Relaxed structures from a DFT study of an adlayer of MeCp on Ru(0001)

They can include metastable forms and reference structures, such as a clean host or a free molecule. Learned potentials proposed many of the starting structures, and made any amorphous part.

A slab (C6H7Ru100), relaxed in rev-vdW-DF2 with the first 50 atoms held:
113
Lattice="13.5531 0 0 -6.7765 11.7373 0 0 0 25" pbc="T T F"
Ru 0 1.565 6
Ru 2.711 1.565 6
Ru 5.421 1.565 6
Ru 8.132 1.565 6
Ru 10.842 1.565 6
Ru -1.355 3.912 6
Ru 1.355 3.912 6
Ru 4.066 3.912 6
Ru 6.777 3.912 6
Ru 9.487 3.912 6
Ru -2.711 6.26 6
Ru 0 6.26 6
Ru 2.711 6.26 6
Ru 5.421 6.26 6
Ru 8.132 6.26 6
Ru -4.066 8.607 6
Ru -1.355 8.607 6
Ru 1.355 8.607 6
Ru 4.066 8.607 6
Ru 6.776 8.607 6
Ru -5.421 10.955 6
Ru -2.711 10.955 6
Ru 0 10.955 6
Ru 2.711 10.955 6
Ru 5.421 10.955 6
Ru 1.355 0.782 8.138
Ru 4.066 0.782 8.138
Ru 6.777 0.782 8.138
Ru 9.487 0.782 8.138
Ru 12.198 0.782 8.138
Ru 0 3.13 8.138
Ru 2.711 3.13 8.138
Ru 5.421 3.13 8.138
Ru 8.132 3.13 8.138
Ru 10.843 3.13 8.138
Ru -1.355 5.477 8.138
Ru 1.355 5.477 8.138
Ru 4.066 5.477 8.138
Ru 6.777 5.477 8.138
Ru 9.487 5.477 8.138
Ru -2.711 7.825 8.138
Ru 0 7.825 8.138
Ru 2.711 7.825 8.138
Ru 5.421 7.825 8.138
Ru 8.132 7.825 8.138
Ru -4.066 10.172 8.138
Ru -1.355 10.172 8.138
Ru 1.355 10.172 8.138
Ru 4.066 10.172 8.138
Ru 6.777 10.172 8.138
Ru 0 1.562 10.274
Ru 2.712 1.566 10.284
Ru 5.42 1.566 10.275
Ru 8.126 1.568 10.285
Ru 10.837 1.566 10.273
Ru -1.358 3.917 10.267
Ru 1.354 3.915 10.281
Ru 4.066 3.912 10.275
Ru 6.775 3.913 10.275
Ru 9.486 3.916 10.28
Ru -2.709 6.261 10.275
Ru -0.003 6.26 10.275
Ru 2.709 6.26 10.279
Ru 5.421 6.259 10.283
Ru 8.132 6.261 10.279
Ru -4.067 8.609 10.269
Ru -1.356 8.605 10.275
Ru 1.352 8.609 10.269
Ru 4.064 8.612 10.275
Ru 6.779 8.611 10.274
Ru -5.415 10.955 10.263
Ru -2.71 10.953 10.278
Ru -0.003 10.953 10.277
Ru 2.7 10.958 10.264
Ru 5.421 10.952 10.256
Ru 1.404 0.79 12.335
Ru 4.067 0.778 12.344
Ru 6.776 0.778 12.343
Ru 9.436 0.8 12.342
Ru 12.198 0.81 12.349
Ru 2.707 3.13 12.341
Ru 5.421 3.129 12.341
Ru 8.135 3.13 12.342
Ru 0.01 3.156 12.333
Ru 10.83 3.162 12.334
Ru -1.355 5.477 12.343
Ru 1.357 5.478 12.342
Ru 4.063 5.478 12.342
Ru 6.78 5.479 12.343
Ru 9.487 5.479 12.342
Ru -2.714 7.825 12.342
Ru 0.002 7.824 12.343
Ru 2.696 7.814 12.334
Ru 5.425 7.782 12.325
Ru 8.146 7.814 12.337
Ru -4.042 10.159 12.337
Ru -1.356 10.171 12.339
Ru 1.328 10.159 12.337
Ru 4.061 10.154 12.382
Ru 6.781 10.164 12.41
C 4.276 11.512 14.437
C 12.269 0.587 14.486
C 6.089 10.02 14.531
C 4.613 10.108 14.505
C 6.606 11.361 14.483
H 10.081 0.172 14.752
H -5.95 11.634 14.838
H 6.62 9.187 14.993
H 3.973 9.372 14.995
H -0.308 2.437 15.06
H 11.466 2.504 15.101
C 12.336 1.857 15.296
H 12.354 1.625 16.377

A slab (C6H7Ru100), relaxed in rev-vdW-DF2 with the first 50 atoms held:
113
Lattice="13.5531 0 0 -6.7765 11.7373 0 0 0 25" pbc="T T F"
Ru 0 1.565 6
Ru 2.711 1.565 6
Ru 5.421 1.565 6
Ru 8.132 1.565 6
Ru 10.842 1.565 6
Ru -1.355 3.912 6
Ru 1.355 3.912 6
Ru 4.066 3.912 6
Ru 6.777 3.912 6
Ru 9.487 3.912 6
Ru -2.711 6.26 6
Ru 0 6.26 6
Ru 2.711 6.26 6
Ru 5.421 6.26 6
Ru 8.132 6.26 6
Ru -4.066 8.607 6
Ru -1.355 8.607 6
Ru 1.355 8.607 6
Ru 4.066 8.607 6
Ru 6.776 8.607 6
Ru -5.421 10.955 6
Ru -2.711 10.955 6
Ru 0 10.955 6
Ru 2.711 10.955 6
Ru 5.421 10.955 6
Ru 1.355 0.782 8.138
Ru 4.066 0.782 8.138
Ru 6.777 0.782 8.138
Ru 9.487 0.782 8.138
Ru 12.198 0.782 8.138
Ru 0 3.13 8.138
Ru 2.711 3.13 8.138
Ru 5.421 3.13 8.138
Ru 8.132 3.13 8.138
Ru 10.843 3.13 8.138
Ru -1.355 5.477 8.138
Ru 1.355 5.477 8.138
Ru 4.066 5.477 8.138
Ru 6.777 5.477 8.138
Ru 9.487 5.477 8.138
Ru -2.711 7.825 8.138
Ru 0 7.825 8.138
Ru 2.711 7.825 8.138
Ru 5.421 7.825 8.138
Ru 8.132 7.825 8.138
Ru -4.066 10.172 8.138
Ru -1.355 10.172 8.138
Ru 1.355 10.172 8.138
Ru 4.066 10.172 8.138
Ru 6.777 10.172 8.138
Ru 2.714 6.256 10.25
Ru -0.003 1.563 10.279
Ru 2.712 1.564 10.278
Ru 5.42 1.568 10.274
Ru 8.131 1.572 10.274
Ru 10.841 1.567 10.275
Ru -1.359 3.914 10.28
Ru 1.353 3.91 10.27
Ru 4.067 3.912 10.277
Ru 6.779 3.911 10.274
Ru 9.481 3.911 10.273
Ru -2.717 6.264 10.274
Ru -0.002 6.262 10.264
Ru 5.423 6.262 10.273
Ru 8.131 6.26 10.272
Ru -4.069 8.609 10.278
Ru -1.356 8.608 10.28
Ru 1.354 8.607 10.269
Ru 4.067 8.61 10.275
Ru 6.779 8.608 10.277
Ru -5.423 10.957 10.271
Ru -2.712 10.959 10.279
Ru -0.002 10.957 10.277
Ru 2.708 10.958 10.277
Ru 5.42 10.959 10.279
Ru 1.355 0.784 12.34
Ru 4.069 0.788 12.345
Ru 6.777 0.786 12.34
Ru 9.486 0.785 12.341
Ru 12.193 0.79 12.345
Ru -0.007 3.106 12.333
Ru 2.717 3.11 12.334
Ru 5.419 3.133 12.342
Ru 8.131 3.132 12.344
Ru 10.839 3.128 12.34
Ru -1.393 5.459 12.333
Ru 4.1 5.458 12.336
Ru 6.772 5.482 12.34
Ru 9.48 5.476 12.337
Ru -2.743 7.842 12.331
Ru 5.454 7.835 12.331
Ru 8.133 7.821 12.343
Ru -4.069 10.176 12.34
Ru -1.378 10.195 12.334
Ru 1.348 10.206 12.329
Ru 4.087 10.194 12.332
Ru 6.777 10.175 12.339
Ru 1.351 5.473 12.357
Ru -0.014 7.839 12.434
Ru 2.725 7.842 12.383
C 1.246 5.92 14.474
C 2.501 6.669 14.451
C 2.215 8.082 14.502
C 0.744 8.222 14.549
C 0.157 6.914 14.566
H -1.621 5.664 14.781
H 3.454 6.235 14.769
H 1.172 4.967 15.006
H 2.887 8.809 14.959
H 0.252 9.099 14.974
C -1.149 6.567 15.223
H -1.877 7.389 15.161
H -0.971 6.33 16.289

A slab (C6H7Ru100), relaxed in rev-vdW-DF2 with the first 50 atoms held:
113
Lattice="13.5531 0 0 -6.7765 11.7373 0 0 0 25" pbc="T T F"
Ru 0 1.565 6
Ru 2.711 1.565 6
Ru 5.421 1.565 6
Ru 8.132 1.565 6
Ru 10.842 1.565 6
Ru -1.355 3.912 6
Ru 1.355 3.912 6
Ru 4.066 3.912 6
Ru 6.777 3.912 6
Ru 9.487 3.912 6
Ru -2.711 6.26 6
Ru 0 6.26 6
Ru 2.711 6.26 6
Ru 5.421 6.26 6
Ru 8.132 6.26 6
Ru -4.066 8.607 6
Ru -1.355 8.607 6
Ru 1.355 8.607 6
Ru 4.066 8.607 6
Ru 6.776 8.607 6
Ru -5.421 10.955 6
Ru -2.711 10.955 6
Ru 0 10.955 6
Ru 2.711 10.955 6
Ru 5.421 10.955 6
Ru 1.355 0.782 8.138
Ru 4.066 0.782 8.138
Ru 6.777 0.782 8.138
Ru 9.487 0.782 8.138
Ru 12.198 0.782 8.138
Ru 0 3.13 8.138
Ru 2.711 3.13 8.138
Ru 5.421 3.13 8.138
Ru 8.132 3.13 8.138
Ru 10.843 3.13 8.138
Ru -1.355 5.477 8.138
Ru 1.355 5.477 8.138
Ru 4.066 5.477 8.138
Ru 6.777 5.477 8.138
Ru 9.487 5.477 8.138
Ru -2.711 7.825 8.138
Ru 0 7.825 8.138
Ru 2.711 7.825 8.138
Ru 5.421 7.825 8.138
Ru 8.132 7.825 8.138
Ru -4.066 10.172 8.138
Ru -1.355 10.172 8.138
Ru 1.355 10.172 8.138
Ru 4.066 10.172 8.138
Ru 6.777 10.172 8.138
Ru 0 1.565 10.275
Ru 2.709 1.566 10.275
Ru 5.422 1.568 10.277
Ru 8.129 1.566 10.269
Ru 10.841 1.566 10.279
Ru -1.358 3.912 10.281
Ru 1.355 3.91 10.285
Ru 4.067 3.913 10.278
Ru 6.778 3.914 10.275
Ru 9.485 3.915 10.275
Ru -2.716 6.259 10.267
Ru 0.002 6.259 10.273
Ru 2.713 6.253 10.263
Ru 5.42 6.26 10.268
Ru 8.132 6.258 10.275
Ru -4.07 8.607 10.281
Ru -1.357 8.611 10.274
Ru 1.358 8.61 10.256
Ru 4.063 8.604 10.276
Ru 6.776 8.606 10.279
Ru -5.422 10.956 10.275
Ru -2.715 10.958 10.285
Ru -0.007 10.963 10.264
Ru 2.705 10.955 10.275
Ru 5.422 10.956 10.283
Ru 1.356 0.783 12.341
Ru 4.069 0.786 12.343
Ru 6.775 0.812 12.337
Ru 9.487 0.8 12.335
Ru 12.196 0.785 12.342
Ru -0.002 3.134 12.341
Ru 2.715 3.132 12.344
Ru 5.422 3.131 12.339
Ru 8.134 3.129 12.342
Ru 10.842 3.127 12.342
Ru 1.371 5.429 12.34
Ru -1.376 5.454 12.332
Ru 4.092 5.462 12.337
Ru 6.775 5.48 12.342
Ru 9.487 5.477 12.343
Ru -2.742 7.821 12.334
Ru -0.025 7.812 12.347
Ru 5.438 7.818 12.336
Ru 8.13 7.824 12.343
Ru -4.065 10.171 12.341
Ru -1.393 10.211 12.338
Ru 4.104 10.194 12.325
Ru 6.777 10.169 12.343
Ru 2.724 7.828 12.396
Ru 1.366 10.184 12.396
C 1.509 7.351 14.457
C 0.157 7.92 14.483
C 2.49 8.406 14.519
C 0.348 9.375 14.458
C 1.753 9.689 14.52
H 1.708 6.326 14.789
H -0.436 10.065 14.791
H 3.463 8.286 14.997
H 2.142 10.589 14.998
H -1.037 6.21 15.074
H -1.923 7.755 15.073
C -0.948 7.287 15.291
H -0.749 7.402 16.373

A slab (C6H7Ru100), relaxed in rev-vdW-DF2 with the first 50 atoms held:
113
Lattice="13.5531 0 0 -6.7765 11.7373 0 0 0 25" pbc="T T F"
Ru 0 1.565 6
Ru 2.711 1.565 6
Ru 5.421 1.565 6
Ru 8.132 1.565 6
Ru 10.842 1.565 6
Ru -1.355 3.912 6
Ru 1.355 3.912 6
Ru 4.066 3.912 6
Ru 6.777 3.912 6
Ru 9.487 3.912 6
Ru -2.711 6.26 6
Ru 0 6.26 6
Ru 2.711 6.26 6
Ru 5.421 6.26 6
Ru 8.132 6.26 6
Ru -4.066 8.607 6
Ru -1.355 8.607 6
Ru 1.355 8.607 6
Ru 4.066 8.607 6
Ru 6.776 8.607 6
Ru -5.421 10.955 6
Ru -2.711 10.955 6
Ru 0 10.955 6
Ru 2.711 10.955 6
Ru 5.421 10.955 6
Ru 1.355 0.782 8.138
Ru 4.066 0.782 8.138
Ru 6.777 0.782 8.138
Ru 9.487 0.782 8.138
Ru 12.198 0.782 8.138
Ru 0 3.13 8.138
Ru 2.711 3.13 8.138
Ru 5.421 3.13 8.138
Ru 8.132 3.13 8.138
Ru 10.843 3.13 8.138
Ru -1.355 5.477 8.138
Ru 1.355 5.477 8.138
Ru 4.066 5.477 8.138
Ru 6.777 5.477 8.138
Ru 9.487 5.477 8.138
Ru -2.711 7.825 8.138
Ru 0 7.825 8.138
Ru 2.711 7.825 8.138
Ru 5.421 7.825 8.138
Ru 8.132 7.825 8.138
Ru -4.066 10.172 8.138
Ru -1.355 10.172 8.138
Ru 1.355 10.172 8.138
Ru 4.066 10.172 8.138
Ru 6.777 10.172 8.138
Ru -0.001 1.568 10.278
Ru 2.711 1.563 10.283
Ru 5.422 1.565 10.278
Ru 8.132 1.566 10.274
Ru 10.84 1.567 10.275
Ru -1.357 3.914 10.268
Ru 1.352 3.914 10.269
Ru 4.067 3.921 10.278
Ru 6.777 3.916 10.271
Ru 9.487 3.909 10.275
Ru -2.712 6.258 10.277
Ru -0.01 6.261 10.264
Ru 2.709 6.257 10.26
Ru 5.426 6.257 10.272
Ru 8.131 6.26 10.274
Ru -4.067 8.607 10.276
Ru -1.359 8.611 10.284
Ru 1.353 8.608 10.272
Ru 4.068 8.611 10.278
Ru 6.782 8.611 10.286
Ru -5.422 10.955 10.276
Ru -2.711 10.956 10.273
Ru -0.002 10.959 10.279
Ru 2.712 10.957 10.27
Ru 5.421 10.957 10.276
Ru 1.352 0.783 12.342
Ru 4.07 0.784 12.342
Ru 6.779 0.784 12.343
Ru 9.488 0.779 12.343
Ru 12.2 0.782 12.342
Ru -0.015 3.12 12.335
Ru 2.708 3.086 12.324
Ru 5.436 3.115 12.335
Ru 8.13 3.131 12.343
Ru 10.845 3.129 12.342
Ru 6.812 5.449 12.333
Ru -1.382 5.465 12.336
Ru 9.485 5.478 12.34
Ru -2.711 7.82 12.343
Ru -0.049 7.837 12.332
Ru 2.705 7.846 12.341
Ru 8.153 7.822 12.337
Ru -4.065 10.172 12.34
Ru -1.353 10.173 12.341
Ru 1.345 10.198 12.333
Ru 4.066 10.216 12.332
Ru 6.782 10.19 12.338
Ru 1.347 5.467 12.404
Ru 4.064 5.456 12.395
Ru 5.467 7.844 12.356
H 5.613 8.073 14.391
C 1.995 5.258 14.532
C 1.501 6.606 14.483
C 2.639 7.53 14.478
C 3.472 5.329 14.552
C 3.848 6.714 14.551
H 0.504 6.901 14.819
H 1.443 4.428 14.973
H 4.091 4.552 15.005
C 5.156 7.252 15.03
H 2.586 8.506 14.968
H 5.912 6.468 15.157
H 5.012 7.787 15.987

A slab (C6H7Ru100), relaxed in rev-vdW-DF2 with the first 50 atoms held:
113
Lattice="13.5531 0 0 -6.7765 11.7373 0 0 0 25" pbc="T T F"
Ru 0 1.565 6
Ru 2.711 1.565 6
Ru 5.421 1.565 6
Ru 8.132 1.565 6
Ru 10.842 1.565 6
Ru -1.355 3.912 6
Ru 1.355 3.912 6
Ru 4.066 3.912 6
Ru 6.777 3.912 6
Ru 9.487 3.912 6
Ru -2.711 6.26 6
Ru 0 6.26 6
Ru 2.711 6.26 6
Ru 5.421 6.26 6
Ru 8.132 6.26 6
Ru -4.066 8.607 6
Ru -1.355 8.607 6
Ru 1.355 8.607 6
Ru 4.066 8.607 6
Ru 6.776 8.607 6
Ru -5.421 10.955 6
Ru -2.711 10.955 6
Ru 0 10.955 6
Ru 2.711 10.955 6
Ru 5.421 10.955 6
Ru 1.355 0.782 8.138
Ru 4.066 0.782 8.138
Ru 6.777 0.782 8.138
Ru 9.487 0.782 8.138
Ru 12.198 0.782 8.138
Ru 0 3.13 8.138
Ru 2.711 3.13 8.138
Ru 5.421 3.13 8.138
Ru 8.132 3.13 8.138
Ru 10.843 3.13 8.138
Ru -1.355 5.477 8.138
Ru 1.355 5.477 8.138
Ru 4.066 5.477 8.138
Ru 6.777 5.477 8.138
Ru 9.487 5.477 8.138
Ru -2.711 7.825 8.138
Ru 0 7.825 8.138
Ru 2.711 7.825 8.138
Ru 5.421 7.825 8.138
Ru 8.132 7.825 8.138
Ru -4.066 10.172 8.138
Ru -1.355 10.172 8.138
Ru 1.355 10.172 8.138
Ru 4.066 10.172 8.138
Ru 6.777 10.172 8.138
Ru -0.001 1.562 10.268
Ru 2.711 1.563 10.281
Ru 5.423 1.565 10.271
Ru 8.127 1.563 10.274
Ru 10.839 1.567 10.277
Ru -1.358 3.912 10.254
Ru 1.357 3.913 10.262
Ru 4.072 3.917 10.274
Ru 6.774 3.912 10.273
Ru 9.483 3.916 10.274
Ru -2.715 6.263 10.276
Ru 0.002 6.258 10.271
Ru 2.708 6.26 10.279
Ru 5.422 6.261 10.278
Ru 8.127 6.262 10.276
Ru -4.068 8.612 10.278
Ru -1.358 8.61 10.276
Ru 1.353 8.61 10.278
Ru 4.064 8.611 10.28
Ru 6.776 8.61 10.271
Ru -5.42 10.955 10.278
Ru -2.711 10.959 10.275
Ru 0 10.961 10.274
Ru 2.709 10.957 10.275
Ru 5.417 10.953 10.279
Ru 1.357 0.755 12.332
Ru 4.071 0.774 12.338
Ru 6.774 0.786 12.344
Ru 9.487 0.786 12.342
Ru 12.189 0.763 12.333
Ru 2.748 3.108 12.345
Ru 5.436 3.131 12.337
Ru 8.134 3.131 12.34
Ru 10.811 3.116 12.332
Ru 4.1 5.497 12.33
Ru 6.776 5.474 12.343
Ru 9.453 5.49 12.331
Ru -2.735 7.849 12.331
Ru 2.731 7.846 12.335
Ru 5.422 7.828 12.34
Ru 8.129 7.829 12.339
Ru -0.005 7.859 12.329
Ru -4.064 10.179 12.345
Ru -1.353 10.176 12.34
Ru 1.355 10.176 12.341
Ru 4.061 10.178 12.345
Ru 6.776 10.175 12.339
Ru -0.011 3.125 12.351
Ru -1.375 5.499 12.409
Ru 1.362 5.494 12.411
H 2.845 3.002 14.5
C -0.07 3.578 14.469
C 1.139 4.41 14.541
C -1.216 4.5 14.482
C 0.75 5.79 14.548
C -0.727 5.851 14.521
H -2.204 4.204 14.842
H -0.113 2.626 15.007
H 1.364 6.576 14.991
H -1.286 6.684 14.951
C 2.433 3.878 15.075
H 3.216 4.646 15.126
H 2.27 3.457 16.085

A slab (C12H14Ru100), relaxed in rev-vdW-DF2 with the first 50 atoms held:
126
Lattice="13.5531 0 0 -6.7765 11.7373 0 0 0 25" pbc="T T F"
Ru 0 1.565 6
Ru 2.711 1.565 6
Ru 5.421 1.565 6
Ru 8.132 1.565 6
Ru 10.842 1.565 6
Ru -1.355 3.912 6
Ru 1.355 3.912 6
Ru 4.066 3.912 6
Ru 6.777 3.912 6
Ru 9.487 3.912 6
Ru -2.711 6.26 6
Ru 0 6.26 6
Ru 2.711 6.26 6
Ru 5.421 6.26 6
Ru 8.132 6.26 6
Ru -4.066 8.607 6
Ru -1.355 8.607 6
Ru 1.355 8.607 6
Ru 4.066 8.607 6
Ru 6.776 8.607 6
Ru -5.421 10.955 6
Ru -2.711 10.955 6
Ru 0 10.955 6
Ru 2.711 10.955 6
Ru 5.421 10.955 6
Ru 1.355 0.782 8.138
Ru 4.066 0.782 8.138
Ru 6.777 0.782 8.138
Ru 9.487 0.782 8.138
Ru 12.198 0.782 8.138
Ru 0 3.13 8.138
Ru 2.711 3.13 8.138
Ru 5.421 3.13 8.138
Ru 8.132 3.13 8.138
Ru 10.843 3.13 8.138
Ru -1.355 5.477 8.138
Ru 1.355 5.477 8.138
Ru 4.066 5.477 8.138
Ru 6.777 5.477 8.138
Ru 9.487 5.477 8.138
Ru -2.711 7.825 8.138
Ru 0 7.825 8.138
Ru 2.711 7.825 8.138
Ru 5.421 7.825 8.138
Ru 8.132 7.825 8.138
Ru -4.066 10.172 8.138
Ru -1.355 10.172 8.138
Ru 1.355 10.172 8.138
Ru 4.066 10.172 8.138
Ru 6.777 10.172 8.138
Ru 0 1.558 10.283
Ru 2.713 1.568 10.288
Ru 5.422 1.567 10.275
Ru 8.124 1.568 10.284
Ru 10.836 1.564 10.276
Ru -1.358 3.921 10.268
Ru 1.359 3.918 10.28
Ru 4.065 3.913 10.268
Ru 6.775 3.91 10.274
Ru 9.484 3.917 10.273
Ru -2.717 6.263 10.265
Ru 0 6.257 10.256
Ru 2.715 6.259 10.267
Ru 5.422 6.258 10.286
Ru 8.131 6.259 10.282
Ru -4.072 8.611 10.279
Ru -1.361 8.607 10.271
Ru 1.352 8.605 10.266
Ru 4.067 8.613 10.286
Ru 6.779 8.609 10.273
Ru -5.414 10.955 10.263
Ru -2.71 10.957 10.282
Ru -0.004 10.957 10.268
Ru 2.701 10.96 10.27
Ru 5.421 10.951 10.258
Ru 1.406 0.794 12.335
Ru 4.067 0.78 12.345
Ru 6.777 0.777 12.344
Ru 9.436 0.802 12.34
Ru 12.197 0.8 12.349
Ru 0.02 3.113 12.317
Ru 2.723 3.118 12.338
Ru 5.419 3.13 12.341
Ru 8.138 3.129 12.343
Ru 10.815 3.149 12.327
Ru 4.09 5.465 12.338
Ru 6.78 5.477 12.342
Ru 9.462 5.464 12.339
Ru -2.761 7.847 12.343
Ru 2.743 7.814 12.325
Ru 5.426 7.778 12.327
Ru 8.147 7.809 12.338
Ru -4.037 10.16 12.337
Ru -1.364 10.206 12.331
Ru 1.336 10.187 12.326
Ru -1.358 5.454 12.38
Ru 1.363 5.475 12.423
Ru 0.003 7.853 12.355
Ru 4.059 10.156 12.39
Ru 6.786 10.163 12.412
C -1.105 6.88 14.424
C 4.279 11.456 14.444
C 12.272 0.536 14.481
C 0.634 5.302 14.539
C -0.838 5.457 14.497
C 1.215 6.617 14.492
C 0.145 7.633 14.488
C 6.098 9.97 14.533
C 4.621 10.054 14.511
C 6.612 11.311 14.485
H -2.06 7.321 14.735
H 10.087 0.116 14.767
H -5.945 11.588 14.842
H 2.218 6.838 14.87
H 1.128 4.448 15.002
H -1.512 4.771 15.011
H 6.634 9.134 14.984
H 3.989 9.312 15.002
H 1.172 9.464 15.035
H -0.312 2.374 15.08
H 11.456 2.435 15.115
H -0.599 9.557 15.146
C 12.332 1.794 15.31
C 0.265 8.893 15.306
H 12.347 1.552 16.39
H 0.322 8.653 16.385

A slab (C12H14Ru100), relaxed in rev-vdW-DF2 with the first 50 atoms held:
126
Lattice="13.5531 0 0 -6.7765 11.7373 0 0 0 25" pbc="T T F"
Ru 0 1.565 6
Ru 2.711 1.565 6
Ru 5.421 1.565 6
Ru 8.132 1.565 6
Ru 10.842 1.565 6
Ru -1.355 3.912 6
Ru 1.355 3.912 6
Ru 4.066 3.912 6
Ru 6.777 3.912 6
Ru 9.487 3.912 6
Ru -2.711 6.26 6
Ru 0 6.26 6
Ru 2.711 6.26 6
Ru 5.421 6.26 6
Ru 8.132 6.26 6
Ru -4.066 8.607 6
Ru -1.355 8.607 6
Ru 1.355 8.607 6
Ru 4.066 8.607 6
Ru 6.776 8.607 6
Ru -5.421 10.955 6
Ru -2.711 10.955 6
Ru 0 10.955 6
Ru 2.711 10.955 6
Ru 5.421 10.955 6
Ru 1.355 0.782 8.138
Ru 4.066 0.782 8.138
Ru 6.777 0.782 8.138
Ru 9.487 0.782 8.138
Ru 12.198 0.782 8.138
Ru 0 3.13 8.138
Ru 2.711 3.13 8.138
Ru 5.421 3.13 8.138
Ru 8.132 3.13 8.138
Ru 10.843 3.13 8.138
Ru -1.355 5.477 8.138
Ru 1.355 5.477 8.138
Ru 4.066 5.477 8.138
Ru 6.777 5.477 8.138
Ru 9.487 5.477 8.138
Ru -2.711 7.825 8.138
Ru 0 7.825 8.138
Ru 2.711 7.825 8.138
Ru 5.421 7.825 8.138
Ru 8.132 7.825 8.138
Ru -4.066 10.172 8.138
Ru -1.355 10.172 8.138
Ru 1.355 10.172 8.138
Ru 4.066 10.172 8.138
Ru 6.777 10.172 8.138
Ru 10.844 1.563 10.242
Ru 0.004 1.565 10.277
Ru 2.713 1.564 10.267
Ru 5.417 1.567 10.271
Ru 8.134 1.565 10.265
Ru -1.362 3.921 10.27
Ru 1.363 3.916 10.259
Ru 4.061 3.906 10.272
Ru 6.777 3.911 10.283
Ru 9.478 3.912 10.267
Ru -2.717 6.265 10.289
Ru -0.008 6.267 10.27
Ru 2.705 6.258 10.272
Ru 5.42 6.263 10.284
Ru 8.126 6.264 10.272
Ru -4.067 8.614 10.272
Ru -1.356 8.613 10.278
Ru 1.349 8.608 10.272
Ru 4.068 8.608 10.28
Ru 6.778 8.609 10.271
Ru 5.42 10.95 10.273
Ru -5.418 10.953 10.284
Ru -2.714 10.952 10.276
Ru -0.001 10.958 10.277
Ru 2.709 10.954 10.273
Ru 1.368 0.74 12.33
Ru 12.218 0.744 12.326
Ru 4.087 0.766 12.336
Ru 6.743 0.779 12.329
Ru -0.002 3.118 12.332
Ru 5.408 3.126 12.326
Ru -1.383 5.528 12.333
Ru 4.097 5.498 12.319
Ru 6.752 5.496 12.33
Ru 9.487 5.517 12.327
Ru -2.707 7.832 12.342
Ru 2.711 7.844 12.331
Ru 5.425 7.828 12.342
Ru 8.133 7.83 12.338
Ru -0.009 7.858 12.341
Ru 1.351 10.141 12.332
Ru 4.075 10.14 12.334
Ru -4.064 10.173 12.347
Ru -1.356 10.176 12.341
Ru 6.767 10.176 12.341
Ru 9.484 0.762 12.376
Ru 2.716 3.127 12.446
Ru 8.106 3.141 12.445
Ru 10.819 3.14 12.355
Ru 1.373 5.491 12.383
C 10.402 1.602 14.433
C 0.325 4.595 14.426
C 9.061 1.064 14.488
C 8.141 2.218 14.539
C 1.746 2.732 14.526
C 0.332 3.137 14.451
C 10.341 3.062 14.468
C 1.685 5.08 14.512
C 8.909 3.43 14.568
C 2.579 3.899 14.597
H 11.282 1.03 14.745
H -0.542 5.198 14.72
H 2.054 1.757 14.914
H 9.016 5.578 14.918
H 8.826 0.106 14.956
H 7.137 2.143 14.961
H -0.445 2.563 14.96
H 11.088 3.644 15.016
H 1.94 6.023 15.001
H 4.489 4.822 15.06
H 4.464 3.048 15.239
H 7.406 4.869 15.186
C 8.485 4.681 15.29
C 3.869 3.964 15.371
H 3.647 4.083 16.448
H 8.723 4.584 16.366
